Relaxed surfaces of Ti3Ni19Ta4Te2 (P-4m2)

Miller indices refer to the conventional cell with roughly a = 3.6 Å, c = 29.0 Å. A slab's termination, or an adsorbate's site, needn't be the most stable one. Unless it was free, the lattice is the bulk crystal's, which may come from another functional.

A (001) slab (19 Ni, 4 Ta, 2 Te and 3 Ti atoms), relaxed in RPBE:
28
Lattice="3.6176 0 0 0 3.6176 0 0 0 41.2498" pbc="T T F"
Te 1.809 0 7.277
Ni 0 0 9.18
Ti 1.809 1.809 9.349
Ni 1.809 0 11.15
Ni 0 1.809 11.111
Ta 0 0 13.035
Ni 1.809 1.809 13.049
Ni 1.809 0 14.947
Ni 0 1.809 14.942
Ni 0 0 16.853
Ta 1.809 1.809 16.866
Ni 1.809 0 18.741
Ni 0 1.809 18.74
Ti 0 0 20.625
Ni 1.809 1.809 20.625
Ni 1.809 0 22.509
Ni 0 1.809 22.509
Ni 0 0 24.397
Ta 1.809 1.809 24.384
Ni 1.809 0 26.307
Ni 0 1.809 26.303
Ta 0 0 28.215
Ni 1.809 1.809 28.201
Ni 1.809 0 30.139
Ni 0 1.809 30.1
Ti 1.809 1.809 31.901
Ni 0 0 32.07
Te 0 1.809 33.973

A (001) slab with H added as an adsorbate (1 H, 38 Ni, 8 Ta, 4 Te and 6 Ti atoms), relaxed in RPBE with the first 50 atoms held:
57
Lattice="3.6176 3.6176 0 -3.6176 3.6176 0 0 0 41.2498" pbc="T T F"
Te -1.809 3.618 6.027
Te 1.809 3.618 6.027
Ni 0 0 7.93
Ni 0 3.618 7.93
Ti -1.809 1.809 8.099
Ti 1.809 1.809 8.099
Ni 0 1.809 9.861
Ni -1.809 3.618 9.9
Ni 1.809 3.618 9.9
Ni 0 5.426 9.861
Ta 0 0 11.785
Ni -1.809 1.809 11.799
Ni 1.809 1.809 11.799
Ta 0 3.618 11.785
Ni 0 1.809 13.692
Ni -1.809 3.618 13.697
Ni 1.809 3.618 13.697
Ni 0 5.426 13.692
Ni 0 0 15.603
Ta -1.809 1.809 15.616
Ta 1.809 1.809 15.616
Ni 0 3.618 15.603
Ni 0 1.809 17.49
Ni -1.809 3.618 17.491
Ni 1.809 3.618 17.491
Ni 0 5.426 17.49
Ti 0 0 19.375
Ni -1.809 1.809 19.375
Ni 1.809 1.809 19.375
Ti 0 3.618 19.375
Ni 0 1.809 21.259
Ni -1.809 3.618 21.259
Ni 1.809 3.618 21.259
Ni 0 5.426 21.259
Ni 0 0 23.147
Ta -1.809 1.809 23.134
Ta 1.809 1.809 23.134
Ni 0 3.618 23.147
Ni 0 1.809 25.053
Ni -1.809 3.618 25.057
Ni 1.809 3.618 25.057
Ni 0 5.426 25.053
Ta 0 0 26.965
Ni -1.809 1.809 26.951
Ni 1.809 1.809 26.951
Ta 0 3.618 26.965
Ni 0 1.809 28.85
Ni -1.809 3.618 28.889
Ni 1.809 3.618 28.889
Ni 0 5.426 28.85
Ti 1.809 1.937 30.68
Ti 1.809 5.298 30.68
H -1.809 3.618 30.755
Ni -3.552 3.618 30.863
Ni -0.066 3.618 30.863
Te 0 1.809 32.752
Te 0 5.426 32.752

A (001) slab with S added as an adsorbate (38 Ni, 1 S, 8 Ta, 4 Te and 6 Ti atoms), relaxed in RPBE with the first 50 atoms held:
57
Lattice="3.6176 3.6176 0 -3.6176 3.6176 0 0 0 41.2498" pbc="T T F"
Te -1.809 3.618 6.027
Te 1.809 3.618 6.027
Ni 0 0 7.93
Ni 0 3.618 7.93
Ti -1.809 1.809 8.099
Ti 1.809 1.809 8.099
Ni 0 1.809 9.861
Ni -1.809 3.618 9.9
Ni 1.809 3.618 9.9
Ni 0 5.426 9.861
Ta 0 0 11.785
Ni -1.809 1.809 11.799
Ni 1.809 1.809 11.799
Ta 0 3.618 11.785
Ni 0 1.809 13.692
Ni -1.809 3.618 13.697
Ni 1.809 3.618 13.697
Ni 0 5.426 13.692
Ni 0 0 15.603
Ta -1.809 1.809 15.616
Ta 1.809 1.809 15.616
Ni 0 3.618 15.603
Ni 0 1.809 17.49
Ni -1.809 3.618 17.491
Ni 1.809 3.618 17.491
Ni 0 5.426 17.49
Ti 0 0 19.375
Ni -1.809 1.809 19.375
Ni 1.809 1.809 19.375
Ti 0 3.618 19.375
Ni 0 1.809 21.259
Ni -1.809 3.618 21.259
Ni 1.809 3.618 21.259
Ni 0 5.426 21.259
Ni 0 0 23.147
Ta -1.809 1.809 23.134
Ta 1.809 1.809 23.134
Ni 0 3.618 23.147
Ni 0 1.809 25.053
Ni -1.809 3.618 25.057
Ni 1.809 3.618 25.057
Ni 0 5.426 25.053
Ta 0 0 26.965
Ni -1.809 1.809 26.951
Ni 1.809 1.809 26.951
Ta 0 3.618 26.965
Ni 0 1.809 28.85
Ni -1.809 3.618 28.889
Ni 1.809 3.618 28.889
Ni 0 5.426 28.85
Ni 0 3.618 30.59
Ti -1.809 1.809 30.722
Ti 1.809 1.809 30.722
Ni 0 0 30.855
Te 0 1.87 32.842
Te 0 5.366 32.842
S 0 0 34.561

A (001) slab with S added as an adsorbate (38 Ni, 1 S, 8 Ta, 4 Te and 6 Ti atoms), relaxed in RPBE with the first 50 atoms held:
57
Lattice="3.6176 3.6176 0 -3.6176 3.6176 0 0 0 41.2498" pbc="T T F"
Te -1.809 3.618 6.027
Te 1.809 3.618 6.027
Ni 0 0 7.93
Ni 0 3.618 7.93
Ti -1.809 1.809 8.099
Ti 1.809 1.809 8.099
Ni 0 1.809 9.861
Ni -1.809 3.618 9.9
Ni 1.809 3.618 9.9
Ni 0 5.426 9.861
Ta 0 0 11.785
Ni -1.809 1.809 11.799
Ni 1.809 1.809 11.799
Ta 0 3.618 11.785
Ni 0 1.809 13.692
Ni -1.809 3.618 13.697
Ni 1.809 3.618 13.697
Ni 0 5.426 13.692
Ni 0 0 15.603
Ta -1.809 1.809 15.616
Ta 1.809 1.809 15.616
Ni 0 3.618 15.603
Ni 0 1.809 17.49
Ni -1.809 3.618 17.491
Ni 1.809 3.618 17.491
Ni 0 5.426 17.49
Ti 0 0 19.375
Ni -1.809 1.809 19.375
Ni 1.809 1.809 19.375
Ti 0 3.618 19.375
Ni 0 1.809 21.259
Ni -1.809 3.618 21.259
Ni 1.809 3.618 21.259
Ni 0 5.426 21.259
Ni 0 0 23.147
Ta -1.809 1.809 23.134
Ta 1.809 1.809 23.134
Ni 0 3.618 23.147
Ni 0 1.809 25.053
Ni -1.809 3.618 25.057
Ni 1.809 3.618 25.057
Ni 0 5.426 25.053
Ta 0 0 26.965
Ni -1.809 1.809 26.951
Ni 1.809 1.809 26.951
Ta 0 3.618 26.965
Ni 0 1.809 28.85
Ni -1.809 3.618 28.889
Ni 1.809 3.618 28.889
Ni 0 5.426 28.85
Ti -1.796 1.809 30.652
Ti 1.796 1.809 30.652
Ni 0 3.654 30.803
Ni 0 7.199 30.803
Te 0 1.809 32.717
Te 0 5.426 32.727
S 0 1.809 35.003
